Relaxed surfaces of AuCuO2 (R-3m)

Miller indices refer to the conventional cell with roughly a = 3.0 Å, c = 18.0 Å. A slab's termination, or an adsorbate's site, needn't be the most stable one. Unless it was free, the lattice is the bulk crystal's, which may come from another functional.

A (01-12) slab (16 Au, 16 Cu and 32 O atoms), relaxed in r2SCAN:
64
Lattice="6.3054 0 0 -0.013 11.9343 0 0 0 22.797" pbc="T T F"
O 2.9 3.025 7.027
O 2.894 8.992 7.027
O 2.919 0.021 7.14
O 2.912 5.988 7.14
Au 4.873 3.036 7.431
Au 4.866 9.003 7.431
Cu 1.777 1.529 7.473
Cu 1.771 4.499 7.461
Cu 1.77 7.496 7.473
Cu 1.765 10.466 7.461
Au 4.881 0.004 7.592
Au 4.874 5.971 7.592
O 0.575 3.026 7.683
O 0.568 8.993 7.683
O 0.596 0.009 7.945
O 0.59 5.976 7.945
O 2.208 1.594 9.665
O 2.201 7.561 9.665
O 2.203 4.455 9.757
O 2.197 10.422 9.757
Au 4.186 1.594 10.04
Au 4.179 7.561 10.04
Cu 1.04 0.037 10.097
Cu 1.032 3.016 10.112
Cu 1.033 6.004 10.097
Cu 1.026 8.984 10.112
Au 4.169 4.448 10.206
Au 4.162 10.415 10.206
O 6.156 1.578 10.44
O 6.15 7.545 10.44
O 6.158 4.447 10.637
O 6.152 10.414 10.637
O 1.487 0.088 12.16
O 1.481 6.055 12.16
O 1.489 2.957 12.357
O 1.483 8.924 12.357
Au 3.476 0.087 12.591
Au 3.47 6.054 12.591
Cu 0.308 1.518 12.685
Cu 0.3 4.498 12.7
Cu 0.301 7.485 12.685
Cu 0.294 10.465 12.7
Au 3.46 2.941 12.757
Au 3.453 8.908 12.757
O 5.442 0.08 13.04
O 5.436 6.047 13.04
O 5.438 2.941 13.132
O 5.431 8.908 13.132
O 0.744 4.526 14.852
O 0.737 10.493 14.852
O 0.765 1.509 15.114
O 0.759 7.476 15.114
Au 2.765 4.531 15.205
Au 2.758 10.498 15.205
Cu 5.874 0.036 15.336
Cu 5.868 3.006 15.324
Cu 5.867 6.003 15.336
Cu 5.862 8.973 15.324
Au 2.773 1.499 15.366
Au 2.766 7.466 15.366
O 4.727 4.514 15.657
O 4.72 10.481 15.657
O 4.745 1.51 15.77
O 4.738 7.477 15.77

A (01-12) slab (16 Au, 16 Cu and 32 O atoms), relaxed in r2SCAN:
64
Lattice="6.3054 0 0 -0.013 11.9343 0 0 0 22.797" pbc="T T F"
O 2.916 3.066 7.03
O 2.909 9.033 7.03
O 2.931 0.008 7.139
O 2.925 5.975 7.139
Au 4.879 3.086 7.443
Au 4.873 9.053 7.443
Cu 1.798 1.541 7.507
Cu 1.776 4.511 7.484
Cu 1.791 7.508 7.507
Cu 1.769 10.478 7.484
Au 4.876 5.946 7.614
Au 4.87 11.913 7.614
O 0.57 3.057 7.759
O 0.563 9.024 7.759
O 0.585 5.957 7.998
O 0.578 11.924 7.998
O 2.211 1.592 9.654
O 2.205 7.559 9.654
O 2.208 4.449 9.774
O 2.201 10.417 9.774
Au 4.19 1.591 10.027
Au 4.184 7.558 10.027
Cu 1.037 0.032 10.096
Cu 1.032 3.014 10.111
Cu 1.03 5.999 10.096
Cu 1.026 8.981 10.111
Au 4.169 4.441 10.23
Au 4.162 10.408 10.23
O 6.155 1.578 10.447
O 6.149 7.546 10.447
O 6.158 4.442 10.658
O 6.151 10.409 10.658
O 1.487 0.093 12.139
O 1.481 6.06 12.139
O 1.49 2.956 12.35
O 1.483 8.924 12.35
Au 3.477 0.094 12.567
Au 3.47 6.061 12.567
Cu 0.308 1.521 12.686
Cu 0.303 4.503 12.701
Cu 0.301 7.488 12.686
Cu 0.297 10.47 12.701
Au 3.455 2.944 12.77
Au 3.449 8.911 12.77
O 5.437 0.085 13.023
O 5.431 6.053 13.023
O 5.434 2.943 13.143
O 5.427 8.91 13.143
O 0.749 4.545 14.799
O 0.742 10.512 14.799
O 0.77 1.478 15.038
O 0.764 7.445 15.038
Au 2.763 4.556 15.183
Au 2.756 10.523 15.183
Cu 5.87 0.024 15.313
Cu 5.848 2.994 15.29
Cu 5.863 5.991 15.313
Cu 5.841 8.961 15.29
Au 2.766 1.449 15.354
Au 2.759 7.416 15.354
O 4.714 4.527 15.658
O 4.708 10.494 15.658
O 4.73 1.469 15.767
O 4.723 7.436 15.767

A (01-12) slab with H2O added as an adsorbate (16 Au, 16 Cu, 2 H and 33 O atoms, net moment 1.6 μB), relaxed in r2SCAN with the first 32 atoms held:
67
Lattice="6.3054 0 0 -0.013 11.9343 0 0 0 22.797" pbc="T T F"
O 2.916 3.066 5.78
O 2.909 9.033 5.78
O 2.931 0.008 5.889
O 2.925 5.975 5.889
Au 4.879 3.086 6.193
Cu 1.776 4.511 6.234
Au 4.873 9.053 6.193
Cu 1.769 10.478 6.234
Cu 1.798 1.541 6.257
Cu 1.791 7.508 6.257
Au 4.876 5.946 6.364
Au 4.87 11.913 6.364
O 0.57 3.057 6.509
O 0.563 9.024 6.509
O 0.585 5.957 6.748
O 0.578 11.924 6.748
O 2.211 1.592 8.404
O 2.205 7.559 8.404
O 2.208 4.449 8.524
O 2.201 10.417 8.524
Cu 1.037 0.032 8.846
Au 4.19 1.591 8.777
Cu 1.03 5.999 8.846
Au 4.184 7.558 8.777
Cu 1.032 3.014 8.861
Cu 1.026 8.981 8.861
Au 4.169 4.441 8.98
Au 4.162 10.408 8.98
O 6.155 1.578 9.197
O 6.149 7.546 9.197
O 6.158 4.442 9.408
O 6.151 10.409 9.408
O 1.488 0.084 10.88
O 1.485 6.084 10.868
O 1.491 8.935 11.089
O 1.48 2.96 11.152
Au 3.478 0.076 11.307
Au 3.477 6.092 11.285
Cu 0.306 7.506 11.413
Cu 0.294 10.459 11.438
Cu 0.308 1.508 11.482
Cu 0.308 4.527 11.463
Au 3.461 8.923 11.49
Au 3.425 2.943 11.651
O 5.437 0.057 11.776
O 5.435 6.082 11.752
O 5.434 8.917 11.877
O 5.424 2.946 12.067
O 0.763 4.68 13.499
O 0.725 10.433 13.62
O 0.742 1.362 13.752
Au 2.752 4.735 13.876
O 0.764 7.525 13.862
Cu 5.811 2.999 13.978
Au 2.74 10.403 14.013
Au 2.719 1.274 14.089
Cu 5.869 6.068 14.052
Cu 5.863 8.967 14.101
Cu 5.832 11.877 14.082
Au 2.767 7.539 14.154
O 4.687 4.652 14.379
O 4.671 1.327 14.526
O 4.707 10.413 14.467
O 4.745 7.513 14.557
O 6.066 3.049 16.025
H 5.507 2.258 16.134
H 5.465 3.8 16.164

A (01-12) slab with H2O added as an adsorbate (16 Au, 16 Cu, 2 H and 33 O atoms, net moment 0.1 μB), relaxed in r2SCAN with the first 32 atoms held:
67
Lattice="6.3054 0 0 -0.013 11.9343 0 0 0 22.797" pbc="T T F"
O 2.916 3.066 5.78
O 2.909 9.033 5.78
O 2.931 0.008 5.889
O 2.925 5.975 5.889
Au 4.879 3.086 6.193
Cu 1.776 4.511 6.234
Au 4.873 9.053 6.193
Cu 1.769 10.478 6.234
Cu 1.798 1.541 6.257
Cu 1.791 7.508 6.257
Au 4.876 5.946 6.364
Au 4.87 11.913 6.364
O 0.57 3.057 6.509
O 0.563 9.024 6.509
O 0.585 5.957 6.748
O 0.578 11.924 6.748
O 2.211 1.592 8.404
O 2.205 7.559 8.404
O 2.208 4.449 8.524
O 2.201 10.417 8.524
Cu 1.037 0.032 8.846
Au 4.19 1.591 8.777
Cu 1.03 5.999 8.846
Au 4.184 7.558 8.777
Cu 1.032 3.014 8.861
Cu 1.026 8.981 8.861
Au 4.169 4.441 8.98
Au 4.162 10.408 8.98
O 6.155 1.578 9.197
O 6.149 7.546 9.197
O 6.158 4.442 9.408
O 6.151 10.409 9.408
O 1.483 0.055 10.839
O 1.475 6.095 10.873
O 1.488 3.027 11.081
O 1.485 8.932 11.083
Au 3.46 0.042 11.266
Au 3.465 6.104 11.294
Cu 0.294 1.531 11.439
Cu 0.296 7.512 11.415
Cu 0.283 10.456 11.418
Cu 0.301 4.548 11.454
Au 3.452 8.919 11.49
Au 3.418 3.032 11.594
O 5.402 0.022 11.732
O 5.422 6.098 11.763
O 5.425 8.918 11.875
O 5.397 3.029 12.036
O 0.744 1.385 13.52
O 0.746 4.707 13.504
O 0.715 10.456 13.59
Au 2.731 1.324 13.891
Cu 5.773 3.021 13.933
Au 2.734 4.756 13.91
O 0.745 7.556 13.876
Au 2.73 10.437 13.988
Cu 5.819 11.918 13.984
Cu 5.844 6.1 14.057
Cu 5.846 9.001 14.097
Au 2.749 7.575 14.164
O 4.665 1.391 14.369
O 4.671 4.674 14.414
O 4.697 10.461 14.44
O 4.726 7.551 14.567
O 0.057 3.179 15.911
H 0.926 3.604 15.902
H 5.731 3.888 16.115

A (01-12) slab with NH3 added as an adsorbate (16 Au, 16 Cu, 3 H, 1 N and 32 O atoms, net moment 1.5 μB), relaxed in r2SCAN with the first 32 atoms held:
68
Lattice="6.3054 0 0 -0.013 11.9343 0 0 0 22.797" pbc="T T F"
O 2.916 3.066 5.78
O 2.909 9.033 5.78
O 2.931 0.008 5.889
O 2.925 5.975 5.889
Au 4.879 3.086 6.193
Cu 1.776 4.511 6.234
Au 4.873 9.053 6.193
Cu 1.769 10.478 6.234
Cu 1.798 1.541 6.257
Cu 1.791 7.508 6.257
Au 4.876 5.946 6.364
Au 4.87 11.913 6.364
O 0.57 3.057 6.509
O 0.563 9.024 6.509
O 0.585 5.957 6.748
O 0.578 11.924 6.748
O 2.211 1.592 8.404
O 2.205 7.559 8.404
O 2.208 4.449 8.524
O 2.201 10.417 8.524
Cu 1.037 0.032 8.846
Au 4.19 1.591 8.777
Cu 1.03 5.999 8.846
Au 4.184 7.558 8.777
Cu 1.032 3.014 8.861
Cu 1.026 8.981 8.861
Au 4.169 4.441 8.98
Au 4.162 10.408 8.98
O 6.155 1.578 9.197
O 6.149 7.546 9.197
O 6.158 4.442 9.408
O 6.151 10.409 9.408
O 1.488 0.086 10.878
O 1.485 6.085 10.865
O 1.495 8.935 11.088
O 1.481 2.96 11.153
Au 3.479 0.075 11.304
Au 3.478 6.095 11.278
Cu 0.308 7.507 11.41
Cu 0.297 10.459 11.435
Cu 0.307 1.511 11.488
Cu 0.307 4.525 11.465
Au 3.464 8.923 11.487
Au 3.427 2.944 11.657
O 5.435 6.085 11.747
O 5.437 0.054 11.776
O 5.437 8.917 11.877
O 5.423 2.948 12.095
O 0.774 4.696 13.483
O 0.732 10.422 13.622
O 0.763 1.334 13.733
Au 2.764 4.75 13.862
O 0.769 7.528 13.862
Cu 5.813 2.991 14.012
Cu 5.871 6.073 14.041
Au 2.746 10.391 14.021
Au 2.74 1.253 14.074
Cu 5.867 8.963 14.103
Cu 5.839 11.866 14.077
Au 2.771 7.543 14.162
O 4.689 4.664 14.368
O 4.681 1.312 14.521
O 4.712 10.404 14.477
O 4.749 7.514 14.564
N 0.054 3.079 15.938
H 1.06 3.06 16.062
H 5.972 3.92 16.349
H 5.948 2.263 16.378
